Relaxed surfaces of HfZr2TeC (Pnma)

Miller indices refer to the conventional cell with roughly a = 6.5 Å, b = 8.8 Å, c = 6.3 Å. A slab's termination, or an adsorbate's site, needn't be the most stable one. Unless it was free, the lattice is the bulk crystal's, which may come from another functional.

A (101) slab (12 C, 12 Hf, 12 Te and 24 Zr atoms), relaxed in r2SCAN with the first 20 atoms held:
60
Lattice="8.8366 0 0 0 9.1844 0 0 0 27.7295" pbc="T T F"
Zr 4.815 3.919 12.073
Zr 8.44 3.919 12.073
Hf 6.627 1.231 12.229
Hf 2.209 5.832 12.221
C 0 1.664 12.695
C 4.418 1.664 12.695
C 0 6.256 12.695
C 4.418 6.256 12.695
Hf 2.209 2.096 13.16
Hf 6.627 6.68 13.168
Zr 0.397 8.594 13.317
Zr 4.022 8.594 13.317
Te 6.627 4.093 14.306
Te 6.627 9.046 14.701
Zr 0.397 5.43 14.883
Zr 4.022 5.43 14.883
Zr 4.815 2.069 15.08
Zr 8.44 2.069 15.08
Te 2.209 7.638 15.261
Te 2.209 3.406 15.657
Zr 4.756 8.986 7.606
Zr 8.499 8.986 7.606
Hf 6.627 6.485 7.732
Hf 2.209 1.786 7.802
C 0.015 2.091 8.107
C 4.404 2.091 8.107
C 0.018 6.737 8.102
C 4.4 6.737 8.102
Hf 2.209 7.203 8.522
Hf 6.627 2.445 8.687
Zr 0.388 4.425 8.657
Zr 4.031 4.425 8.657
Te 6.627 9.076 9.754
Te 6.627 4.866 10.071
Zr 0.377 1.253 10.369
Zr 4.041 1.253 10.369
Zr 4.801 7.066 10.532
Zr 8.454 7.066 10.532
Te 2.209 3.487 10.619
Te 2.209 8.409 11.087
Hf 2.209 0.786 16.681
Zr 4.888 8.053 16.708
Zr 8.367 8.053 16.708
Hf 6.627 5.205 16.88
C 4.421 1.232 17.267
C 8.834 1.232 17.267
C 0.007 5.772 17.275
C 4.411 5.772 17.275
Hf 6.627 1.661 17.642
Hf 2.209 6.415 17.779
Zr 0.474 3.534 17.91
Zr 3.944 3.534 17.91
Zr 0.641 0.364 19.21
Zr 3.778 0.364 19.21
Zr 4.838 6.259 19.37
Zr 8.417 6.259 19.37
Te 6.627 8.527 19.378
Te 6.627 3.882 19.587
Te 2.209 2.638 20.266
Te 2.209 7.289 20.552

A (111) slab (12 C, 12 Hf, 12 Te and 24 Zr atoms), relaxed in r2SCAN with the first 20 atoms held:
60
Lattice="9.1844 0 0 4.1708 9.9497 0 0 0 26.5219" pbc="T T F"
Hf 11.259 8.545 11.561
Zr 5.266 1.41 11.793
Zr 11.286 5.349 12.068
C 2.928 0.772 12.163
C 7.52 0.772 12.163
Zr 7.925 6.144 12.258
Zr 0.591 0.133 12.533
Hf 7.953 2.947 12.765
Te 5.718 7.58 13.427
Zr 5.266 4.629 13.459
Hf 2.504 2.516 13.599
Te 9.949 7.398 13.778
Zr 7.925 9.363 13.924
C 2.928 4.696 14.194
C 7.52 4.696 14.194
Zr 7.116 0.028 14.463
Te 5.092 1.993 14.609
Hf 3.352 6.875 14.789
Zr 9.775 4.762 14.928
Te 9.323 1.811 14.961
Hf 2.809 0.813 7.824
Zr 9.354 3.596 7.883
C 2.521 2.89 8.091
Zr 6.221 7.148 8.182
C 7.369 2.872 8.308
Zr 12.129 7.978 8.434
Zr 5.12 2.491 8.458
Hf 3.007 5.032 8.639
Te 9.734 9.597 8.997
Zr 9.411 6.594 9.383
Te 5.013 9.554 9.535
Hf 6.751 4.605 9.638
Zr 7.881 1.438 9.923
C 11.669 6.746 10.151
C 7.086 6.825 10.162
Zr 2.163 2.106 10.424
Te 9.315 4.034 10.641
Hf 7.514 8.976 10.756
Te 4.307 3.934 10.912
Zr 4.753 6.897 10.881
Hf 6.912 6.309 15.739
Zr 5.301 9.276 15.911
Zr 7.089 3.249 15.984
C 7.536 8.578 16.208
Zr 3.818 4.182 16.309
C 12.113 8.644 16.273
Zr 9.768 7.881 16.588
Hf 3.886 0.802 16.85
Zr 1.162 2.519 17.524
Hf 7.517 0.497 17.595
Zr 3.855 7.302 17.778
C 3.434 2.645 17.879
Te 10.807 5.443 17.918
C 7.737 2.717 18.108
Hf 8.038 4.865 18.209
Zr 7.074 7.977 18.257
Zr 5.46 2.807 18.713
Te 4.969 9.87 18.947
Te 9.45 9.605 19.194
Te 5.688 5.638 19.681

A (221) slab (20 C, 20 Hf, 20 Te and 40 Zr atoms), relaxed in r2SCAN with the first 34 atoms held:
100
Lattice="11.1415 0 0 4.133 13.4978 0 0 0 27.0816" pbc="T T F"
Zr 14.164 10.741 11.306
Te 8.329 2.524 11.353
Te 3.622 5.81 11.556
Zr 12.097 4.886 11.694
Hf 8.764 5.251 11.92
C 4.942 2.457 12.178
C 12.579 9.206 12.178
Hf 5.253 13.161 12.436
Zr 8.928 0.028 12.662
Te 10.395 12.602 12.8
Te 1.555 2.39 13.003
Zr 6.053 6.584 13.105
Zr 10.995 7.671 13.05
Hf 3.186 8.085 13.163
Zr 5.897 9.86 13.33
C 10.513 5.295 13.412
C 7.009 12.044 13.412
Zr 3.987 0.729 13.493
Hf 6.698 2.505 13.661
Zr 3.831 4.006 13.719
Zr 10.031 2.919 13.773
Te 8.329 8.2 13.821
Te 3.622 11.486 14.024
Zr 12.097 10.562 14.162
Hf 8.764 10.926 14.388
C 8.446 1.384 14.646
C 4.942 8.133 14.646
Hf 12.261 5.339 14.904
Zr 8.928 5.704 15.129
Te 6.263 4.78 15.268
Te 12.697 8.066 15.471
Zr 10.995 13.347 15.518
Hf 10.195 0.263 15.631
Zr 6.053 12.26 15.572
Te 7.395 13.046 7.17
Te 10.341 1.19 7.624
Te 5.916 4.463 7.616
Zr 1.844 2.3 7.963
Hf 4.918 1.79 8.172
Zr 3.966 9.34 8.27
Hf 7.403 10.064 8.276
Zr 9.967 8.936 8.377
Te 12.442 10.518 8.529
Zr 9.875 12.178 8.514
C 6.836 0.728 8.6
Zr 7.981 2.655 8.573
Hf 11.082 4.589 8.744
Zr 3.135 5.084 8.844
Zr 7.709 6.463 8.838
C 3.518 7.395 8.798
Zr 5.141 12.914 9.286
Hf 12.834 13.196 9.502
C 1.487 3.519 9.769
C 9.033 10.398 9.775
Hf 5.263 7.629 10.249
Zr 13.004 7.917 10.22
Te 10.35 6.874 10.254
Te 5.701 10.386 10.481
Zr 10.998 1.963 10.554
Hf 3.201 2.199 10.659
Zr 5.857 4.162 10.74
Zr 6.016 0.936 10.783
C 14.628 13.133 10.877
C 7.03 6.386 10.963
Zr 8.132 8.645 11.069
Hf 10.901 10.401 11.133
Zr 7.974 11.967 11.221
Zr 1.791 2.02 15.786
C 2.849 4.259 15.92
Zr 3.866 9.659 16.045
C 10.516 10.987 15.952
Zr 4.027 6.418 16.099
Hf 6.641 8.402 16.171
Te 4.181 0.325 16.257
Zr 10.009 8.665 16.301
Zr 7.976 2.658 16.611
Hf 4.641 3.035 16.638
Te 10.635 3.638 16.553
C 0.881 0.234 17.045
C 8.355 7.081 17.056
Hf 12.335 10.875 17.326
Zr 8.87 11.403 17.75
C 6.331 3.196 18.02
Zr 6.756 5.452 17.995
Hf 10.076 6.022 18.035
Zr 2.047 4.38 18.111
C 3.053 9.859 18.189
Te 8.701 0.037 18.272
Zr 12.901 7.782 18.3
Zr 4.262 11.877 18.303
Zr 11.134 1.595 18.449
Zr 6.009 0.999 18.518
Hf 2.606 0.32 18.646
Hf 4.835 8.697 18.683
C 12.008 5.903 18.805
Zr 8.041 8.303 18.823
C 8.658 13.102 19.09
Te 10.663 9.484 19.229
Te 4.153 6.022 19.272
Te 6.495 10.747 19.827

A (201) slab (16 C, 16 Hf, 16 Te and 32 Zr atoms), relaxed in r2SCAN with the first 32 atoms held:
80
Lattice="8.8366 0 0 0 14.1164 0 0 0 26.7083" pbc="T T F"
Te 2.209 1.59 11.268
Te 6.627 12.043 11.513
Zr 0.397 13.495 11.626
Zr 4.022 13.495 11.626
Hf 2.209 4.324 11.952
Zr 0.397 7.292 12.094
Zr 4.022 7.292 12.094
C 0 4.879 12.263
C 4.418 4.879 12.263
Zr 4.815 2.466 12.432
Zr 8.44 2.466 12.432
Hf 6.627 5.433 12.574
Zr 4.815 10.379 12.901
Zr 8.44 10.379 12.901
Te 2.209 11.831 13.013
Te 6.627 8.168 13.258
Hf 6.627 14.091 13.45
C 0 0.534 13.751
C 4.418 0.534 13.751
Hf 2.209 1.094 14.051
Te 2.209 7.017 14.243
Te 6.627 3.354 14.488
Zr 0.397 4.806 14.601
Zr 4.022 4.806 14.601
Hf 2.209 9.752 14.928
Zr 0.397 12.719 15.069
Zr 4.022 12.719 15.069
C 0 10.306 15.238
C 4.418 10.306 15.238
Zr 4.815 7.893 15.407
Zr 8.44 7.893 15.407
Hf 6.627 10.86 15.549
Hf 6.627 3.777 7.686
Te 2.209 10.376 7.946
C 4.422 3.651 8.031
C 8.833 3.651 8.031
Te 6.627 6.816 7.976
Hf 2.209 4.083 8.192
Zr 0.33 8.215 8.883
Zr 4.089 8.215 8.883
Hf 2.209 13.103 9.046
Zr 0.389 1.771 9.127
Zr 4.03 1.771 9.127
C 4.422 13.53 9.24
C 8.833 13.53 9.24
Zr 4.851 11.26 9.45
Zr 8.404 11.26 9.45
Hf 6.627 14.06 9.683
Zr 4.9 5.014 9.937
Zr 8.355 5.014 9.937
Te 2.209 6.358 9.88
Te 6.627 2.692 10.284
Hf 6.627 8.562 10.455
C 4.42 9.276 10.758
C 8.835 9.276 10.758
Hf 2.209 9.943 10.935
Zr 4.781 1.696 15.765
Zr 8.474 1.696 15.765
Te 2.209 3.157 15.933
Te 6.627 13.6 16.266
Hf 6.627 5.264 16.536
C 0.002 5.91 16.739
C 4.417 5.91 16.739
Hf 2.209 6.625 17.023
Zr 0.624 10.253 17.396
Zr 3.795 10.253 17.396
Hf 2.209 0.817 17.461
Te 6.627 9.14 17.84
Zr 0.43 3.923 17.973
Zr 3.988 3.923 17.973
C 0.019 1.619 18.109
C 4.399 1.619 18.109
Hf 6.627 2.139 18.307
Zr 4.795 13.663 18.377
Zr 8.459 13.663 18.377
Zr 4.8 7.026 18.558
Zr 8.455 7.026 18.558
Te 2.209 12.382 19.027
Te 2.209 8.424 19.311
Te 6.627 4.838 19.52

A (210) slab (16 C, 16 Hf, 16 Te and 32 Zr atoms), relaxed in r2SCAN with the first 30 atoms held:
80
Lattice="6.1892 0 0 0 18.9312 0 0 0 28.1108" pbc="T T F"
Zr 2.035 4.488 11.967
Zr 1.06 13.953 11.967
Te 3.362 1.84 12.341
Te 5.921 11.306 12.341
C 3.095 8.989 12.472
C 0 18.455 12.472
Te 0.268 6.673 12.602
Te 2.827 16.139 12.602
Zr 5.129 4.026 12.976
Zr 4.154 13.491 12.976
Hf 3.73 6.929 13.269
Hf 5.554 16.395 13.269
Zr 1.06 9.088 13.835
Zr 2.035 18.554 13.835
C 3.095 4.865 14.055
C 0 14.33 14.055
Zr 5.129 0.641 14.276
Zr 4.154 10.107 14.276
Hf 2.459 2.8 14.842
Hf 0.635 12.266 14.842
Zr 1.06 5.704 15.134
Zr 2.035 15.169 15.134
Te 5.921 3.056 15.509
Te 3.362 12.522 15.509
C 3.095 0.74 15.639
C 0 10.206 15.639
Te 2.827 7.889 15.769
Te 0.268 17.355 15.769
Zr 4.154 5.242 16.144
Zr 5.129 14.707 16.144
Te 5.786 1.652 7.261
Zr 2.273 16.404 7.829
Te 5.924 15.054 8.21
Zr 5.109 18.003 8.451
Hf 2.047 0.334 8.799
Hf 0.554 9.799 8.839
Te 3.484 10.126 8.81
Te 3.053 5.313 8.943
Zr 0.993 3.444 8.981
Zr 1.963 13.092 9.08
C 3.09 17.341 9.489
C 0.181 7.881 9.551
Zr 4.285 2.626 9.812
Zr 5.17 12.419 9.899
Hf 5.51 5.896 10.115
Hf 3.912 15.277 10.201
Zr 2.135 7.771 10.71
Zr 0.935 17.198 10.701
C 6.174 3.645 10.893
C 3.119 13.142 10.929
Zr 5.096 8.882 11.193
Zr 4.166 18.371 11.226
Hf 0.606 1.466 11.514
Hf 2.469 10.987 11.531
Hf 5.554 8.291 16.737
Zr 1.1 0.865 16.923
Zr 2 10.308 16.883
Hf 3.825 17.758 16.868
C 0.07 6.074 17.246
C 3.086 15.536 17.21
Zr 4.036 2.033 17.435
Zr 5.233 11.517 17.479
Hf 0.847 3.869 17.871
Hf 2.053 13.389 17.861
Zr 1.197 16.439 18.273
Zr 1.936 7.116 18.421
C 6.047 1.999 18.467
C 4.033 7.711 18.465
C 3.001 11.394 18.634
C 5.361 17.185 18.679
Zr 4.407 15.306 18.971
Zr 5.181 6.201 19.172
Hf 5.521 0.181 19.421
Te 3.087 4.335 19.444
Te 2.496 18.888 19.442
Hf 4.056 9.539 19.468
Zr 1.044 10.448 19.642
Te 0.239 13.258 20.163
Zr 3.602 12.394 20.35
Te 0.366 7.955 20.95

A (102) slab (16 C, 16 Hf, 16 Te and 32 Zr atoms), relaxed in r2SCAN with the first 35 atoms held:
80
Lattice="8.8366 0 0 0 14.9163 0 0 0 26.8936" pbc="T T F"
Te 6.627 7.473 11.236
Hf 6.627 14.128 11.198
Zr 4.815 5.309 11.352
Zr 8.44 5.309 11.352
Zr 0.397 12.061 11.675
Zr 4.022 12.061 11.675
C 0 14.397 11.774
C 4.418 14.397 11.774
Zr 4.815 1.818 11.873
Zr 8.44 1.818 11.873
Zr 0.397 8.569 12.195
Zr 4.022 8.569 12.195
Te 2.209 6.405 12.312
Hf 2.209 14.666 12.35
Hf 2.209 3.594 12.601
Te 6.627 12.066 13.131
C 0 3.852 13.182
C 4.418 3.852 13.182
Te 2.209 10.554 13.232
Hf 6.627 4.11 13.762
Hf 6.627 7.954 14.014
Te 6.627 1.299 14.052
Zr 4.815 14.052 14.168
Zr 8.44 14.052 14.168
Zr 0.397 5.887 14.49
Zr 4.022 5.887 14.49
C 0 8.223 14.59
C 4.418 8.223 14.59
Zr 4.815 10.56 14.689
Zr 8.44 10.56 14.689
Zr 0.397 2.395 15.011
Zr 4.022 2.395 15.011
Te 2.209 0.231 15.127
Hf 2.209 8.492 15.165
Hf 2.209 12.336 15.417
Te 6.627 9.613 7.058
Te 2.209 12.346 7.954
Te 6.627 14.008 8.295
Hf 6.627 5.693 8.737
Zr 5.016 11.455 8.731
Zr 8.239 11.455 8.731
C 0.045 5.935 8.937
C 4.373 5.935 8.937
Zr 0.566 3.817 8.967
Zr 3.852 3.817 8.967
Zr 4.859 8.157 9.068
Zr 8.396 8.157 9.068
Hf 2.209 6.363 9.545
Zr 0.546 14.307 9.628
Zr 3.872 14.307 9.628
Hf 2.209 9.926 9.83
Te 6.627 3.086 9.929
Te 2.209 1.775 10.181
C 0.022 10.095 10.382
C 4.396 10.095 10.382
Hf 6.627 10.265 11.063
Te 6.627 5.868 15.924
Te 2.209 4.344 16.048
C 4.423 12.649 16.016
C 8.832 12.649 16.016
Hf 6.627 12.951 16.489
Hf 6.627 1.508 16.863
Zr 4.804 7.84 16.994
Zr 8.451 7.84 16.994
Te 6.627 10.166 17.292
Zr 0.454 14.621 17.305
Zr 3.964 14.621 17.305
C 0.007 1.92 17.416
C 4.411 1.92 17.416
Zr 4.89 4.228 17.448
Zr 8.365 4.228 17.448
Zr 0.585 11.304 17.667
Zr 3.833 11.304 17.667
Hf 2.209 2.224 17.901
Hf 2.209 6.078 18.189
Te 2.209 8.916 18.179
C 4.488 6.222 18.504
C 8.767 6.222 18.504
Hf 6.627 6.22 19.052
Te 2.209 13.153 19.335

A (301) slab (20 C, 20 Hf, 20 Te and 40 Zr atoms), relaxed in r2SCAN:
100
Lattice="8.8366 0 0 0 19.7687 0 0 0 24.5582" pbc="T T F"
Te 6.627 3.769 6.478
Te 2.209 17.091 7.148
Te 2.209 7.394 7.466
Zr 0.354 2.638 7.552
Zr 4.064 2.638 7.552
Te 6.627 13.607 7.822
Hf 2.209 0.119 8.001
C 4.447 0.647 8.15
C 8.808 0.647 8.15
Zr 4.93 5.909 8.114
Zr 8.325 5.909 8.114
Hf 6.627 9.676 8.083
Hf 2.209 10.725 8.242
C 4.463 10.367 8.363
C 8.792 10.367 8.363
Zr 0.326 15.078 8.355
Zr 4.093 15.078 8.355
Zr 4.838 18.168 8.567
Zr 8.417 18.168 8.567
Hf 6.627 1.613 8.721
Te 2.209 13.277 9.532
Te 2.209 2.955 9.64
Zr 0.434 8.647 9.632
Zr 3.984 8.647 9.632
Zr 4.958 11.984 9.827
Zr 8.297 11.984 9.827
Hf 2.209 5.764 9.929
Hf 6.627 15.719 9.89
C 0.012 16.369 10.079
C 4.406 16.369 10.079
C 0.02 6.304 10.174
C 4.398 6.304 10.174
Hf 6.627 6.996 10.239
Hf 2.209 17.045 10.155
Zr 0.387 0.84 10.495
Zr 4.032 0.84 10.495
Te 6.627 19.18 10.502
Zr 4.887 3.957 10.598
Zr 8.368 3.957 10.598
Te 6.627 9.81 10.813
Zr 0.417 14.513 11.639
Zr 4.001 14.513 11.639
Te 2.209 8.86 11.851
Hf 2.209 11.694 12.006
Hf 6.627 1.717 12.075
Zr 4.81 17.728 12.062
Zr 8.445 17.728 12.062
Te 2.209 19.101 12.069
C 0 2.319 12.279
C 4.418 2.319 12.279
C 0 12.204 12.279
C 4.418 12.204 12.279
Hf 2.209 2.922 12.483
Te 6.627 5.306 12.489
Zr 0.392 6.679 12.496
Zr 4.026 6.679 12.496
Hf 6.627 12.713 12.552
Te 6.627 15.547 12.707
Zr 4.836 9.894 12.919
Zr 8.419 9.894 12.919
Te 2.209 14.597 13.745
Zr 0.469 0.681 13.96
Zr 3.949 0.681 13.96
Zr 4.805 3.799 14.063
Zr 8.45 3.799 14.063
Te 2.209 5.227 14.056
Hf 2.209 17.411 14.319
Hf 6.627 7.362 14.403
C 4.439 18.103 14.384
C 8.816 18.103 14.384
C 4.43 8.038 14.48
C 8.825 8.038 14.48
Hf 6.627 18.643 14.629
Hf 2.209 8.688 14.668
Zr 0.54 12.423 14.731
Zr 3.879 12.423 14.731
Te 6.627 1.683 14.918
Zr 4.853 15.76 14.926
Zr 8.402 15.76 14.926
Te 6.627 11.13 15.026
Hf 2.209 3.025 15.837
Zr 0.42 6.239 15.991
Zr 3.998 6.239 15.991
Zr 4.744 9.329 16.203
Zr 8.511 9.329 16.203
C 0.044 14.04 16.195
C 4.374 14.04 16.195
Hf 6.627 13.682 16.316
C 0.028 3.992 16.409
C 4.39 3.992 16.409
Zr 0.512 18.498 16.444
Zr 3.906 18.498 16.444
Hf 2.209 14.731 16.476
Hf 6.627 4.52 16.557
Te 2.209 10.8 16.736
Zr 4.773 2 17.006
Zr 8.482 2 17.006
Te 6.627 17.013 17.092
Te 6.627 7.316 17.411
Te 2.209 0.869 18.08
